Relaxed crystal structures

Y2Fe14Co3 (R-3m), relaxed in r2SCAN:
{"group": "R-3m", "cell": {"a": 8.533, "c": 12.295}, "sites": [["Y", "6c", 0, 0, 0.3461], ["Fe", "6c", 0, 0, 0.0962], ["Co", "9d", 0.5, 0, 0.5], ["Fe", "18f", 0.2913, 0, 0], ["Fe", "18h", 0.5013, 0.4987, 0.1567]]}
